Relaxed structures: Pa-3 CuS2(100) on P63/mmc Ti2AlC(0001)

4 cells of CuS2(100) on 17 of Ti2AlC(0001), with [011] along [5-4-10]; the film is strained by +4.8% and −1.4% in the plane and −1.5% along its normal. The learned potential PET-MAD placed the film on the substrate, for up to three pairs of terminations. DFT then relaxed up to 6 Å on each side of the interface, with the rest of the substrate held and the rest of the film rigid, and the same atoms of each slab alone.

The interface (34 Al, 34 C, 32 Cu, 64 S and 68 Ti atoms), relaxed in r2SCAN+rVV10:
232
Lattice="-1.526 7.9293 0 -16.786 -2.6431 0 0 0 38.4" pbc="T T F"
Al -16.78 -0.883 7.51
Al -13.728 -0.883 7.51
Al -10.676 -0.883 7.51
Al -7.624 -0.883 7.51
Al -15.254 1.76 7.51
Al -12.202 1.76 7.51
Al -9.15 1.76 7.51
Al -6.098 1.76 7.51
Al -3.046 1.76 7.51
Al -16.78 4.403 7.51
Al -13.728 4.403 7.51
Al -10.676 4.403 7.51
Al -7.624 4.403 7.51
Al -4.572 4.403 7.51
Al -1.52 4.403 7.51
Al -6.098 7.046 7.51
Al -3.046 7.046 7.51
Ti -15.259 -1.762 9.743
Ti -12.207 -1.762 9.743
Ti -16.785 0.881 9.743
Ti -13.733 0.881 9.743
Ti -10.681 0.881 9.743
Ti -7.629 0.881 9.743
Ti -4.577 0.881 9.743
Ti -1.525 0.881 9.743
Ti -15.259 3.524 9.743
Ti -12.207 3.524 9.743
Ti -9.155 3.524 9.743
Ti -6.103 3.524 9.743
Ti -3.051 3.524 9.743
Ti -10.681 6.167 9.743
Ti -7.629 6.167 9.743
Ti -4.577 6.167 9.743
Ti -1.525 6.167 9.743
C -15.259 -0.001 10.906
C -12.207 -0.001 10.906
C -9.155 -0.001 10.906
C -6.103 -0.001 10.906
C -3.051 -0.001 10.906
C -16.785 2.642 10.906
C -13.733 2.642 10.906
C -10.681 2.642 10.906
C -7.629 2.642 10.906
C -4.577 2.642 10.906
C -1.525 2.642 10.906
C -15.259 5.285 10.906
C -12.207 5.285 10.906
C -9.155 5.285 10.906
C -6.103 5.285 10.906
C -3.051 5.285 10.906
C -1.525 7.929 10.906
Ti -16.785 -0.882 12.053
Ti -13.733 -0.881 12.053
Ti -10.681 -0.881 12.053
Ti -7.629 -0.881 12.053
Ti -15.259 1.762 12.053
Ti -12.207 1.762 12.053
Ti -9.155 1.762 12.053
Ti -6.103 1.762 12.053
Ti -3.051 1.762 12.053
Ti -16.785 4.405 12.053
Ti -13.733 4.405 12.053
Ti -10.681 4.405 12.053
Ti -7.629 4.405 12.053
Ti -4.577 4.405 12.053
Ti -1.525 4.405 12.053
Ti -6.103 7.048 12.053
Ti -3.051 7.048 12.053
Al -15.26 -1.762 14.302
Al -12.208 -1.762 14.302
Al -16.786 0.881 14.302
Al -13.734 0.881 14.302
Al -10.682 0.881 14.302
Al -7.63 0.881 14.302
Al -4.578 0.881 14.302
Al -1.526 0.881 14.302
Al -15.26 3.524 14.302
Al -12.208 3.524 14.302
Al -9.156 3.524 14.302
Al -6.104 3.524 14.302
Al -3.052 3.524 14.302
Al -10.682 6.167 14.302
Al -7.63 6.167 14.302
Al -4.578 6.167 14.302
Al -1.526 6.167 14.302
Ti -16.774 -0.865 16.514
Ti -15.262 1.746 16.545
Ti -3.057 1.76 16.532
Ti -16.768 4.386 16.518
Ti -4.576 4.399 16.547
Ti -1.53 4.396 16.513
Ti -3.06 7.036 16.521
Ti -13.726 -0.883 16.556
Ti -10.687 -0.877 16.6
Ti -7.624 -0.876 16.603
Ti -12.221 1.758 16.594
Ti -9.164 1.765 16.606
Ti -6.095 1.758 16.594
Ti -13.735 4.404 16.57
Ti -10.684 4.407 16.602
Ti -7.626 4.404 16.593
Ti -6.098 7.059 16.572
C -18.297 5.282 17.544
C -15.275 0 17.689
C -12.227 -0.001 17.733
C -9.153 0.004 17.735
C -6.086 0.007 17.73
C -3.023 0.003 17.682
C -16.8 2.63 17.68
C -13.756 2.636 17.728
C -10.699 2.643 17.736
C -7.619 2.635 17.729
C -4.556 2.64 17.697
C -1.515 2.638 17.651
C -15.271 5.269 17.691
C -12.227 5.277 17.732
C -9.15 5.288 17.733
C -6.085 5.285 17.713
C -3.038 5.289 17.662
Ti -15.266 -1.752 18.792
Ti -1.478 0.882 18.775
Ti -1.527 6.186 18.805
Ti -12.236 -1.78 18.933
Ti -13.773 0.862 18.94
Ti -4.507 0.874 18.94
Ti -16.817 0.951 18.855
Ti -15.246 3.482 18.863
Ti -6.07 3.507 18.944
Ti -3.019 3.548 18.864
Ti -4.604 6.135 18.858
Ti -10.705 6.168 18.949
Ti -7.618 6.152 18.944
Ti -10.694 0.864 18.969
Ti -7.607 0.881 18.979
Ti -12.239 3.511 18.958
Ti -9.148 3.512 18.968
S -2.74 1.772 20.459
S -7.554 4.369 20.545
S -4.484 4.408 20.5
S -1.55 4.555 20.494
S -13.95 -0.972 20.562
S -10.71 -0.929 20.58
S -7.608 -0.932 20.571
S -12.282 1.699 20.578
S -9.209 1.786 20.576
S -5.96 1.798 20.603
S -13.994 4.4 20.571
S -10.72 4.403 20.569
S -18.214 5.267 20.56
S -6.006 7.022 20.576
S -15.444 1.694 20.695
Cu -16.018 -0.565 21.543
Cu -16.978 3.49 21.471
Cu -7.606 0.918 21.862
Cu -12.379 3.572 21.858
Cu -12.311 -0.206 21.974
Cu -9.055 5.153 21.979
Cu -4.356 5.993 22.026
Cu -3.967 0.786 22.121
S -1.915 -0.065 22.663
S -17.576 3.525 23.672
S -15.988 -1.039 23.799
S -7.641 0.356 23.949
S -12.856 0.271 23.996
S -4.53 1.755 24.027
S -12.46 3.466 24.008
S -4.242 4.961 24.028
S -9.467 5.021 24.051
Cu -13.632 -1.825 24.65
Cu -9.455 -1.129 24.68
Cu -5.442 -0.314 24.666
Cu -1.105 0.208 24.701
Cu -14.35 2.103 24.651
Cu -10.216 2.835 24.694
Cu -6.05 3.57 24.684
Cu -1.738 4.23 24.656
S -15.912 3.912 24.846
S -16.26 0.671 24.92
S -12.822 5.295 24.906
S -11.062 0.617 25.013
S -7.941 2.087 25.033
S -7.645 5.372 24.997
S -2.803 2.118 25.121
S -4.433 6.595 25.252
S -8.617 -0.96 26.846
S -13.776 -0.938 26.847
S -5.383 0.383 26.847
S -0.224 0.361 26.846
S -13.576 2.344 26.846
S -10.343 3.687 26.847
S -5.183 3.665 26.846
S -1.95 5.009 26.847
Cu -16.112 -0.127 27.464
Cu -11.94 0.562 27.476
Cu -7.719 1.194 27.464
Cu -3.547 1.883 27.476
Cu -16.899 3.865 27.476
Cu -12.678 4.498 27.464
Cu -8.507 5.187 27.476
Cu -4.285 5.82 27.464
S -10.287 -1.261 27.975
S -1.894 0.06 27.975
S -15.247 2.043 27.975
S -10.064 2.025 27.965
S -1.671 3.347 27.965
S -6.854 3.364 27.975
S -15.023 5.329 27.965
S -6.63 6.651 27.965
S -15.955 -0.865 29.819
S -7.562 0.456 29.819
S -12.522 3.76 29.819
S -4.129 5.082 29.819
S -12.678 0.474 29.867
S -4.285 1.796 29.867
S -17.637 3.778 29.867
S -9.244 5.1 29.867
Cu -13.383 -1.789 30.113
Cu -9.519 -0.943 30.12
Cu -4.99 -0.468 30.113
Cu -1.126 0.378 30.12
Cu -14.479 2.36 30.12
Cu -9.95 2.836 30.113
Cu -6.085 3.682 30.12
Cu -1.557 4.158 30.113
S -16.179 0.837 30.898
S -10.949 0.822 30.927
S -2.556 2.143 30.927
S -7.786 2.159 30.898
S -15.909 4.125 30.927
S -7.516 5.447 30.927
S -12.746 5.463 30.898
S -4.353 6.784 30.898

The strained slab of Pa-3 CuS2(100) alone (32 Cu and 64 S atoms), relaxed in r2SCAN+rVV10:
96
Lattice="-1.526 7.9293 0 -16.786 -2.6431 0 0 0 23.04" pbc="T T F"
S -16.897 -2.039 6.628
S -10.153 3.82 6.641
S -13.764 -0.755 6.703
S -8.424 -0.836 6.655
S -5.35 0.582 6.698
S -13.323 2.47 6.687
S -4.984 3.828 6.671
S -1.877 5.253 6.682
Cu -15.964 -0.007 7.41
Cu -11.909 0.657 7.403
Cu -7.57 1.25 7.412
Cu -3.549 2.055 7.405
Cu -17.015 4.13 7.411
Cu -12.296 4.442 7.421
Cu -8.473 5.322 7.404
Cu -4.101 5.903 7.418
S -10.167 -1.18 7.7
S -1.838 0.257 7.697
S -9.905 2.116 7.731
S -15.076 2.184 7.725
S -6.727 3.507 7.715
S -1.576 3.535 7.731
S -6.57 6.802 7.746
S -15.071 5.473 7.769
S -15.966 -0.877 9.599
S -12.715 0.436 9.577
S -7.539 0.415 9.607
S -4.347 1.793 9.587
S -12.486 3.727 9.601
S -17.702 3.768 9.591
S -9.291 5.064 9.584
S -4.11 5.077 9.595
Cu -13.621 -1.708 10.102
Cu -9.419 -1.047 10.089
Cu -5.203 -0.385 10.104
Cu -1.05 0.32 10.094
Cu -14.374 2.274 10.086
Cu -10.135 2.896 10.107
Cu -5.987 3.605 10.094
Cu -1.769 4.253 10.104
S -11.055 0.738 10.71
S -16.237 0.774 10.728
S -7.835 2.072 10.725
S -2.68 2.088 10.713
S -16.031 4.058 10.716
S -12.789 5.383 10.716
S -7.629 5.361 10.715
S -4.406 6.728 10.723
S -13.748 -0.882 12.364
S -8.588 -0.904 12.364
S -5.355 0.439 12.364
S -0.195 0.417 12.364
S -13.548 2.4 12.364
S -10.314 3.743 12.364
S -5.155 3.721 12.364
S -1.921 5.065 12.364
Cu -16.083 -0.071 12.981
Cu -11.912 0.618 12.993
Cu -7.69 1.251 12.981
Cu -3.518 1.939 12.993
Cu -16.871 3.922 12.993
Cu -12.65 4.554 12.981
Cu -8.478 5.243 12.993
Cu -4.257 5.876 12.981
S -10.259 -1.205 13.492
S -1.866 0.117 13.492
S -15.218 2.099 13.492
S -10.035 2.082 13.483
S -6.825 3.42 13.492
S -1.642 3.403 13.483
S -14.995 5.385 13.483
S -6.602 6.707 13.483
S -15.927 -0.809 15.337
S -7.534 0.513 15.337
S -12.493 3.816 15.337
S -4.1 5.138 15.337
S -12.649 0.53 15.384
S -4.256 1.852 15.384
S -17.609 3.834 15.384
S -9.216 5.156 15.384
Cu -13.355 -1.733 15.63
Cu -9.491 -0.887 15.638
Cu -4.962 -0.412 15.63
Cu -1.097 0.434 15.638
Cu -14.45 2.417 15.638
Cu -9.921 2.892 15.63
Cu -6.057 3.738 15.638
Cu -1.528 4.214 15.63
S -16.151 0.893 16.415
S -10.921 0.878 16.445
S -7.758 2.215 16.415
S -2.528 2.199 16.445
S -15.88 4.182 16.445
S -12.717 5.519 16.415
S -7.487 5.503 16.445
S -4.324 6.84 16.415
